Relaxed structures from a DFT study of Mn on Ga's site at the threading screw (c-type) dislocation in GaN (P63mc)

They can include metastable forms and reference structures, such as a clean host or a free molecule. Learned potentials proposed many of the starting structures, and made any amorphous part.

The defect in the dipole's cell (Ga335MnN336, charge -2, net moment 4.3 μB), relaxed in r2SCAN:
672
Lattice="17.5781 -19.2567 2.5678 20.6375 19.2567 -2.5087 0 0 10.3674" pbc="T T T"
N 15.386 13.294 -1.385
N 16.969 10.533 -1.333
N 23.312 10.566 -1.304
N 24.896 13.33 -1.293
N 20.14 10.553 -1.239
N 18.548 13.312 -1.185
N 21.722 13.325 -1.16
N 23.292 16.094 -0.992
Ga 13.751 8.698 -0.911
Ga 26.522 8.728 -0.894
N 20.116 16.084 -0.947
Ga 15.349 11.449 -0.793
Ga 15.345 5.949 -0.652
Ga 24.925 5.989 -0.674
Ga 16.943 8.701 -0.677
Ga 23.33 8.729 -0.666
Ga 24.926 11.476 -0.734
Ga 20.137 8.717 -0.593
Ga 18.537 11.459 -0.614
Ga 21.732 11.471 -0.596
Ga 16.935 14.208 -0.568
Ga 18.543 5.962 -0.502
Ga 21.736 5.976 -0.506
Ga 20.127 14.213 -0.458
Ga 23.322 14.222 -0.51
N 4.248 3.241 -0.255
Ga 16.955 3.212 -0.32
Ga 20.146 3.224 -0.269
Ga 23.331 3.241 -0.331
Ga 18.514 16.957 -0.241
Ga 21.703 16.965 -0.226
Ga 12.2 0.463 0.026
Ga 15.387 0.467 -0.001
Ga 18.573 0.471 0.013
Ga 21.747 0.484 0.025
Ga 24.893 0.52 0.009
N 32.85 3.217 -0.027
N 7.492 3.231 0.054
N 9.264 0.383 0.233
Ga 2.634 2.288 0.228
Ga 17.012 -2.283 0.329
Ga 5.827 2.287 0.349
Ga 23.393 -2.258 0.398
Ga 34.471 2.261 0.369
N 31.241 5.985 0.449
N 28.256 -3.177 0.502
Ga 13.829 -2.283 0.484
N 29.682 3.257 0.52
N 9.051 5.953 0.502
Ga 26.582 -2.216 0.642
Ga 31.276 2.253 0.602
N 10.62 8.704 0.701
N 29.656 8.735 0.722
Ga 24.987 -5.007 0.797
N 8.949 -3.146 0.773
N 10.737 3.217 0.805
Ga 32.868 5.015 0.822
N 7.43 -5.924 0.915
Ga 12.245 -5.023 0.906
Ga 10.635 -2.243 0.937
Ga 9.05 2.385 0.865
Ga 7.394 5.032 0.87
N 28.066 5.966 0.912
N 12.223 5.946 0.975
N 13.794 8.697 1.045
Ga 10.651 -7.771 1.134
Ga 26.569 -7.78 1.089
N 26.485 8.736 1.061
Ga 28.151 -4.999 1.202
N 31.394 -3.184 1.154
Ga 8.985 7.78 1.153
N 15.394 11.436 1.16
N 24.899 11.499 1.221
N 5.813 -3.164 1.313
N 26.425 3.219 1.334
Ga 29.719 5.002 1.272
N 15.373 5.921 1.305
N 24.89 5.978 1.279
N 16.966 8.686 1.277
N 23.309 8.731 1.287
N 18.554 11.465 1.339
Ga 9.064 -4.985 1.359
N 13.803 3.137 1.443
Ga 10.582 5.025 1.391
N 21.726 5.951 1.448
N 20.137 8.709 1.36
N 21.724 11.484 1.358
N 16.978 14.224 1.386
N 23.309 14.254 1.445
Ga 7.478 -7.771 1.492
Ga 29.74 -7.79 1.455
N 34.522 -3.174 1.521
N 18.551 5.933 1.452
Ga 12.164 7.786 1.541
Ga 28.115 7.794 1.529
N 20.138 14.238 1.495
Ga 29.747 -2.236 1.556
N 16.973 3.165 1.637
N 23.315 3.183 1.622
Ga 31.332 -5.043 1.694
N 7.163 -0.372 1.661
N 20.148 3.179 1.686
Ga 13.757 10.535 1.654
Ga 26.524 10.564 1.71
N 18.548 16.993 1.713
N 21.713 17.002 1.728
Ga 5.877 -5.031 1.781
N 4.164 -0.39 1.803
N 28.255 0.269 1.782
Mn 28.183 2.292 1.798
Ga 26.518 5.05 1.808
Ga 15.347 7.781 1.845
Ga 24.928 7.817 1.846
Ga 15.373 13.251 1.848
Ga 7.398 -2.254 1.886
N 1.022 -0.409 1.851
N 32.873 -0.385 1.864
N 36.066 -0.413 1.918
Ga 13.752 5.026 1.873
Ga 16.953 10.524 1.898
Ga 23.333 10.563 1.926
Ga 24.93 13.318 1.934
N 12.252 0.285 1.983
N 15.416 0.393 1.955
N 18.591 0.417 1.969
N 21.778 0.423 1.982
N 24.988 0.409 1.972
Ga 18.546 7.789 2.002
Ga 21.739 7.805 2.003
Ga 20.141 10.547 1.991
Ga 18.543 13.288 2.044
N 29.544 -0.345 2.076
Ga 12.231 2.217 2.059
Ga 16.95 5.041 2.103
Ga 23.341 5.058 2.084
Ga 21.733 13.304 2.069
N 18.615 -16.022 2.244
Ga 4.249 -2.279 2.185
Ga 32.902 -2.297 2.155
N 2.619 2.351 2.184
Ga 20.147 5.05 2.168
Ga 23.322 16.058 2.235
N 15.411 -16.029 2.292
N 17.02 -2.337 2.284
N 20.211 -2.327 2.27
Ga 8.807 0.344 2.308
Ga 15.382 2.287 2.323
Ga 24.956 2.324 2.278
N 34.447 2.338 2.33
N 5.802 2.38 2.299
Ga 20.126 16.043 2.281
N 13.84 -2.364 2.436
N 23.416 -2.323 2.356
Ga 18.564 2.299 2.404
Ga 21.752 2.309 2.404
N 17.004 -13.288 2.494
N 20.213 -13.283 2.507
N 18.616 -5.071 2.489
N 21.814 -5.062 2.543
N 13.796 -13.289 2.637
N 18.609 -10.548 2.603
N 17.013 -7.813 2.629
N 20.214 -7.806 2.62
N 15.422 -5.081 2.585
N 26.647 -2.359 2.621
Ga 2.6 0.462 2.586
Ga 5.718 0.474 2.581
N 31.229 2.406 2.597
N 23.425 -13.288 2.69
N 15.405 -10.551 2.676
N 21.816 -10.545 2.685
Ga 17.009 -0.453 2.707
Ga 20.19 -0.444 2.711
Ga 23.388 -0.427 2.741
Ga 34.47 0.439 2.679
Ga 31.334 0.531 2.666
Ga 37.651 0.452 2.662
Ga 17.019 -16.975 2.795
N 13.815 -7.813 2.79
N 23.414 -7.8 2.762
N 25.01 -5.055 2.752
Ga 13.847 -0.461 2.759
Ga 26.61 -0.428 2.772
N 8.959 2.268 2.82
N 7.421 5.061 2.824
N 32.844 5.074 2.78
N 12.204 -10.531 2.897
N 25.016 -10.549 2.92
N 12.234 -5.091 2.858
N 10.681 -2.423 2.897
N 26.602 -7.8 3.045
Ga 18.62 -3.2 2.984
Ga 21.809 -3.186 3.025
Ga 4.201 3.213 2.972
Ga 15.416 -14.229 3.112
Ga 18.607 -14.221 3.054
Ga 21.793 -14.22 3.144
N 10.611 -7.77 3.091
Ga 15.447 -3.211 3.07
Ga 10.72 -0.535 3.108
N 9.031 7.769 3.111
Ga 17.015 -11.472 3.231
Ga 20.202 -11.466 3.238
Ga 17.03 -5.961 3.205
Ga 20.212 -5.95 3.188
N 28.203 -5.072 3.16
Ga 25.006 -3.167 3.207
Ga 32.857 3.189 3.197
N 29.621 5.019 3.245
Ga 15.431 -8.721 3.337
Ga 18.615 -8.712 3.256
Ga 21.798 -8.706 3.326
Ga 23.393 -5.941 3.321
N 9.011 -4.992 3.32
Ga 7.376 3.18 3.267
Ga 13.826 -11.473 3.374
Ga 23.385 -11.467 3.403
N 7.433 -7.752 3.449
N 29.787 -7.802 3.412
Ga 13.855 -5.974 3.382
Ga 12.304 -3.24 3.365
N 10.628 4.976 3.352
Ga 24.975 -8.71 3.545
N 29.934 -2.521 3.502
N 12.205 7.755 3.499
N 28.064 7.796 3.487
Ga 12.24 -8.704 3.562
Ga 26.557 -5.952 3.619
N 31.423 -5.101 3.642
N 13.792 10.529 3.61
Ga 10.652 -11.466 3.663
Ga 10.656 -5.935 3.722
N 5.845 -4.98 3.74
Ga 28.185 -3.239 3.729
Ga 8.98 5.927 3.727
Ga 31.275 5.93 3.671
N 26.487 10.566 3.666
N 7.429 -2.173 3.845
Ga 29.547 3.181 3.844
N 13.797 4.987 3.831
N 26.451 5.036 3.769
N 15.378 7.765 3.801
N 24.893 7.806 3.801
N 15.381 13.3 3.8
Ga 9.063 -8.697 3.892
Ga 28.15 -8.714 3.877
N 27.893 2.175 3.863
Ga 10.573 8.701 3.928
Ga 29.699 8.713 3.948
N 16.967 10.535 3.851
N 20.139 10.554 3.944
N 23.312 10.565 3.881
N 24.896 13.329 3.89
Ga 29.749 -5.969 4.044
Ga 9.081 -3.166 3.978
N 12.246 2.176 4.003
Ga 10.569 3.14 3.999
N 23.3 5.04 4.039
N 18.553 7.78 3.955
N 21.724 7.797 3.957
N 18.546 13.314 3.999
N 21.721 13.325 4.024
Ga 7.479 -5.931 4.142
N 32.986 -2.272 4.104
N 4.254 -2.233 4.141
Ga 29.727 -0.729 4.147
N 16.967 5.013 4.058
N 20.138 5.028 4.122
Ga 28.096 5.963 4.135
N 24.848 2.273 4.237
Ga 12.155 5.933 4.202
N 20.115 16.084 4.237
N 23.292 16.093 4.192
N 15.385 2.246 4.277
Ga 13.75 8.7 4.273
Ga 26.522 8.725 4.289
Ga 31.395 -3.318 4.413
N 18.557 2.264 4.358
N 21.718 2.273 4.357
Ga 15.347 11.453 4.391
Ga 24.927 11.475 4.449
Ga 5.896 -3.176 4.538
N 2.644 0.501 4.539
N 5.848 0.535 4.514
Ga 15.344 5.949 4.531
Ga 24.922 5.983 4.505
Ga 16.942 8.703 4.506
Ga 23.33 8.727 4.517
N 31.306 0.413 4.634
N 34.494 0.48 4.633
N 37.672 0.491 4.616
Ga 26.486 3.235 4.572
Ga 20.136 8.717 4.59
Ga 18.536 11.46 4.57
Ga 21.732 11.471 4.588
Ga 16.933 14.211 4.616
Ga 34.521 -3.228 4.748
N 13.78 -0.511 4.715
N 16.98 -0.492 4.661
N 20.159 -0.484 4.666
N 23.313 -0.482 4.695
N 26.396 -0.504 4.736
Ga 13.745 3.198 4.666
Ga 18.542 5.963 4.681
Ga 21.734 5.977 4.676
Ga 20.126 14.214 4.726
Ga 23.322 14.222 4.673
N 17.007 -16.918 4.752
Ga 23.318 3.241 4.846
N 18.603 -3.227 4.94
Ga 7.507 -0.405 4.9
Ga 28.003 0.501 4.945
N 4.247 3.242 4.929
Ga 16.953 3.213 4.864
Ga 20.142 3.224 4.915
Ga 18.513 16.958 4.943
N 18.604 -14.175 5.008
N 15.397 -3.234 5.027
N 21.808 -3.223 4.982
Ga 4.257 -0.449 5.037
Ga 21.703 16.965 4.957
N 15.404 -14.182 5.068
N 21.801 -14.165 5.098
N 20.215 -5.964 5.142
Ga 1.054 -0.46 5.079
Ga 32.885 -0.499 5.076
Ga 36.081 -0.473 5.143
N 10.466 -0.408 5.09
N 17.007 -11.443 5.185
N 20.209 -11.437 5.191
N 18.612 -8.704 5.21
N 17.009 -5.968 5.16
N 25.016 -3.222 5.169
Ga 12.2 0.463 5.21
Ga 15.386 0.466 5.183
Ga 18.571 0.47 5.197
Ga 21.742 0.483 5.208
Ga 24.885 0.512 5.185
N 7.492 3.231 5.237
N 32.812 3.213 5.159
N 13.804 -11.445 5.33
N 15.406 -8.706 5.292
N 21.817 -8.704 5.281
N 13.799 -5.964 5.338
N 23.421 -5.964 5.278
N 12.169 -3.207 5.328
N 23.411 -11.448 5.358
N 9.264 0.384 5.417
Ga 2.631 2.289 5.411
Ga 15.412 -16.063 5.52
Ga 18.6 -16.051 5.473
N 12.2 -8.703 5.519
N 25.017 -8.716 5.501
Ga 17.011 -2.284 5.513
Ga 20.199 -2.278 5.498
Ga 5.827 2.287 5.533
Ga 34.452 2.262 5.55
N 10.605 -11.467 5.621
N 26.621 -5.958 5.578
Ga 23.387 -2.261 5.58
N 31.229 5.971 5.628
Ga 17.008 -13.304 5.723
Ga 20.193 -13.296 5.736
N 10.592 -5.935 5.682
Ga 18.614 -5.034 5.719
N 28.244 -3.174 5.69
Ga 13.828 -2.284 5.668
N 9.051 5.953 5.686
Ga 18.606 -10.545 5.833
N 9.02 -8.7 5.849
N 28.199 -8.726 5.835
Ga 20.206 -7.786 5.85
Ga 15.428 -5.039 5.815
Ga 21.801 -5.026 5.771
Ga 26.561 -2.229 5.82
Ga 31.243 2.246 5.791
N 29.573 3.218 5.797
Ga 13.823 -13.308 5.863
Ga 23.377 -13.301 5.916
Ga 15.421 -10.55 5.906
Ga 21.793 -10.542 5.914
Ga 17.019 -7.793 5.86
N 10.62 8.706 5.885
N 29.653 8.732 5.905
Ga 13.832 -7.794 6.021
Ga 23.392 -7.783 5.991
N 29.792 -5.954 6.001
Ga 24.981 -5.014 5.982
N 8.949 -3.147 5.957
Ga 9.05 2.385 6.049
N 10.737 3.217 5.988
Ga 32.863 5.014 6.009
Ga 12.233 -10.551 6.124
Ga 24.979 -10.552 6.148
N 7.43 -5.925 6.099
Ga 12.244 -5.024 6.09
Ga 10.635 -2.244 6.121
Ga 7.394 5.032 6.054
N 28.051 5.972 6.089
N 12.223 5.946 6.158
N 13.793 8.698 6.229
N 26.482 8.735 6.245
Ga 10.649 -7.773 6.318
Ga 26.569 -7.78 6.273
N 31.378 -3.168 6.345
Ga 8.986 7.781 6.337
N 15.392 11.441 6.344
Ga 28.151 -4.996 6.385
N 24.898 11.498 6.404
Ga 9.064 -4.986 6.543
N 5.813 -3.165 6.497
N 26.47 3.185 6.53
Ga 29.705 5.028 6.457
N 15.373 5.921 6.488
N 24.894 5.962 6.46
N 16.965 8.688 6.46
N 20.137 8.708 6.544
N 23.31 8.725 6.471
N 18.554 11.465 6.523
N 21.725 11.482 6.542
Ga 29.74 -7.788 6.638
N 13.804 3.137 6.627
Ga 10.582 5.025 6.575
N 18.551 5.934 6.636
N 21.727 5.95 6.631
N 16.977 14.225 6.57
N 23.309 14.253 6.628
Ga 7.478 -7.773 6.675
N 34.519 -3.171 6.705
Ga 29.732 -2.192 6.734
Ga 12.164 7.787 6.725
Ga 28.112 7.798 6.715
N 20.138 14.237 6.679
N 7.163 -0.373 6.845
N 16.974 3.166 6.821
N 23.325 3.185 6.803
Ga 13.756 10.537 6.837
Ga 31.326 -5.034 6.878
N 28.244 0.361 6.921
N 20.151 3.18 6.871
Ga 26.523 10.564 6.894
N 18.549 16.993 6.896
N 21.714 17.001 6.912
Ga 5.877 -5.032 6.965
N 1.023 -0.41 7.034
N 4.164 -0.391 6.987
N 32.874 -0.376 7.047
Ga 28.114 2.307 7.01
Ga 26.523 5.057 6.995
Ga 15.347 7.782 7.029
Ga 24.929 7.811 7.029
Ga 15.369 13.257 7.03
Ga 7.397 -2.254 7.07
N 36.066 -0.412 7.101
N 15.416 0.393 7.139
Ga 13.752 5.026 7.057
Ga 16.951 10.527 7.081
Ga 23.334 10.56 7.11
Ga 24.929 13.318 7.118
N 12.252 0.285 7.167
N 18.591 0.418 7.153
N 21.778 0.425 7.166
N 24.982 0.414 7.151
Ga 12.232 2.217 7.243
Ga 18.545 7.79 7.186
Ga 21.739 7.804 7.188
Ga 20.14 10.547 7.175
Ga 18.542 13.288 7.228
Ga 32.899 -2.29 7.338
N 29.531 -0.277 7.263
Ga 16.95 5.041 7.287
Ga 23.338 5.059 7.272
Ga 21.733 13.303 7.253
N 18.61 -16.023 7.429
Ga 4.249 -2.28 7.369
N 2.619 2.351 7.367
Ga 20.147 5.051 7.352
Ga 23.322 16.057 7.419
N 15.398 -16.03 7.477
N 17.02 -2.337 7.468
N 20.212 -2.326 7.454
N 23.417 -2.32 7.54
Ga 8.807 0.344 7.491
Ga 15.383 2.287 7.507
Ga 24.94 2.316 7.476
N 34.45 2.342 7.509
N 5.802 2.38 7.482
Ga 20.127 16.042 7.464
N 13.84 -2.364 7.62
Ga 18.566 2.3 7.588
Ga 21.754 2.31 7.588
N 17.001 -13.29 7.678
N 20.212 -13.283 7.691
N 18.616 -5.071 7.673
N 21.815 -5.061 7.726
N 13.789 -13.292 7.82
N 18.609 -10.548 7.787
N 17.012 -7.813 7.813
N 20.214 -7.805 7.804
N 15.421 -5.081 7.769
N 26.651 -2.329 7.801
Ga 2.6 0.462 7.769
Ga 5.718 0.474 7.765
Ga 37.652 0.453 7.846
N 31.242 2.428 7.776
N 23.424 -13.287 7.874
N 15.403 -10.553 7.86
N 21.816 -10.544 7.869
N 23.415 -7.797 7.946
N 25.014 -5.045 7.938
Ga 13.848 -0.462 7.943
Ga 17.009 -0.453 7.89
Ga 20.189 -0.443 7.895
Ga 23.384 -0.426 7.926
Ga 34.474 0.443 7.864
Ga 31.353 0.55 7.859
Ga 17.013 -16.974 7.978
N 13.814 -7.816 7.974
N 12.233 -5.091 8.042
Ga 26.599 -0.407 7.961
N 8.959 2.268 8.003
N 7.422 5.061 8.008
N 32.848 5.085 7.964
N 12.2 -10.537 8.08
N 25.016 -10.548 8.104
N 10.681 -2.423 8.081
Ga 18.605 -14.221 8.237
N 26.604 -7.796 8.229
Ga 18.621 -3.2 8.168
Ga 21.81 -3.185 8.209
Ga 4.201 3.213 8.156
Ga 15.413 -14.229 8.296
Ga 21.793 -14.219 8.328
N 10.61 -7.772 8.275
N 28.205 -5.059 8.344
Ga 15.447 -3.211 8.254
Ga 10.719 -0.535 8.292
N 9.031 7.769 8.294
Ga 17.014 -11.473 8.414
Ga 20.202 -11.465 8.422
Ga 18.615 -8.713 8.44
Ga 17.03 -5.962 8.389
Ga 20.213 -5.949 8.371
Ga 25.012 -3.156 8.39
Ga 32.876 3.201 8.384
N 29.632 5.07 8.403
Ga 15.43 -8.722 8.521
Ga 21.799 -8.704 8.51
Ga 23.396 -5.937 8.505
N 9.011 -4.993 8.504
Ga 12.304 -3.241 8.548
Ga 7.377 3.179 8.45
N 10.628 4.976 8.536
Ga 13.824 -11.474 8.558
Ga 23.385 -11.466 8.587
N 7.432 -7.754 8.633
N 29.787 -7.798 8.595
Ga 13.855 -5.975 8.565
Ga 12.239 -8.707 8.745
Ga 24.977 -8.708 8.728
N 29.932 -2.469 8.681
N 12.206 7.754 8.683
N 28.066 7.804 8.672
Ga 10.648 -11.47 8.846
Ga 26.561 -5.946 8.802
N 31.417 -5.087 8.826
N 13.792 10.528 8.793
N 26.487 10.568 8.85
Ga 10.656 -5.936 8.906
N 5.845 -4.98 8.923
Ga 28.195 -3.224 8.909
N 26.457 5.053 8.946
Ga 8.98 5.927 8.911
Ga 31.285 5.952 8.86
N 7.429 -2.173 9.029
N 27.955 2.281 8.959
Ga 29.648 3.237 8.999
N 13.798 4.986 9.014
N 15.378 7.764 8.984
N 24.893 7.809 8.983
Ga 9.063 -8.698 9.076
Ga 28.151 -8.711 9.061
N 18.554 7.779 9.139
N 21.725 7.796 9.141
Ga 10.573 8.7 9.112
Ga 29.702 8.719 9.132
Ga 29.748 -5.965 9.229
Ga 9.081 -3.166 9.162
N 12.246 2.176 9.187
Ga 10.57 3.14 9.183
N 16.968 5.012 9.242
N 23.305 5.04 9.225
Ga 7.479 -5.932 9.326
N 32.989 -2.267 9.286
N 4.255 -2.233 9.325
Ga 29.716 -0.678 9.336
N 20.14 5.028 9.305
Ga 28.107 5.971 9.325
N 24.867 2.278 9.419
Ga 12.155 5.932 9.386
N 15.386 2.246 9.461
N 18.56 2.265 9.542
N 21.726 2.275 9.54
Ga 31.389 -3.3 9.588
Ga 5.896 -3.177 9.721
N 2.645 0.501 9.722
N 5.849 0.534 9.698
N 16.981 -0.491 9.845
N 20.163 -0.482 9.849
N 31.323 0.424 9.813
N 34.501 0.481 9.817
N 37.675 0.49 9.8
Ga 13.746 3.198 9.85
Ga 26.505 3.259 9.771
N 17.008 -16.918 9.934
Ga 34.521 -3.228 9.931
N 13.78 -0.51 9.899
N 23.322 -0.478 9.88
N 26.422 -0.463 9.914
N 18.606 -3.226 10.123
Ga 7.507 -0.405 10.084
N 18.605 -14.174 10.192
N 15.398 -3.233 10.21
N 21.813 -3.22 10.166
Ga 4.258 -0.449 10.22
Ga 28.018 0.562 10.178
N 15.406 -14.18 10.251
N 21.801 -14.165 10.281
N 17.01 -5.967 10.343
N 20.217 -5.962 10.326
Ga 1.056 -0.461 10.263
Ga 32.892 -0.5 10.261
Ga 36.085 -0.475 10.327
N 10.467 -0.408 10.273
N 17.008 -11.442 10.368
N 20.21 -11.437 10.375
N 18.613 -8.703 10.393
N 25.031 -3.208 10.352
N 13.807 -11.44 10.513
N 23.412 -11.447 10.541
N 15.408 -8.704 10.475
N 21.818 -8.702 10.465
N 13.8 -5.961 10.522
N 23.426 -5.959 10.461
N 12.17 -3.206 10.511
Ga 15.416 -16.061 10.703
Ga 18.601 -16.05 10.656
N 12.202 -8.697 10.701
N 25.017 -8.715 10.685
Ga 20.202 -2.277 10.682
N 10.611 -11.451 10.801
N 26.622 -5.957 10.761
Ga 17.01 -13.303 10.907
Ga 20.194 -13.295 10.92
N 10.593 -5.933 10.865
Ga 18.615 -5.033 10.903
Ga 13.828 -13.302 11.048
Ga 18.608 -10.544 11.017
N 9.021 -8.695 11.032
N 28.199 -8.727 11.018
Ga 17.02 -7.791 11.043
Ga 20.207 -7.785 11.033
Ga 15.43 -5.038 10.999
Ga 21.803 -5.024 10.955
Ga 23.377 -13.301 11.1
Ga 15.423 -10.548 11.09
Ga 21.794 -10.541 11.098
Ga 13.834 -7.79 11.204
Ga 23.393 -7.781 11.174
N 29.794 -5.957 11.186
Ga 24.979 -10.551 11.331
Ga 12.238 -10.543 11.308
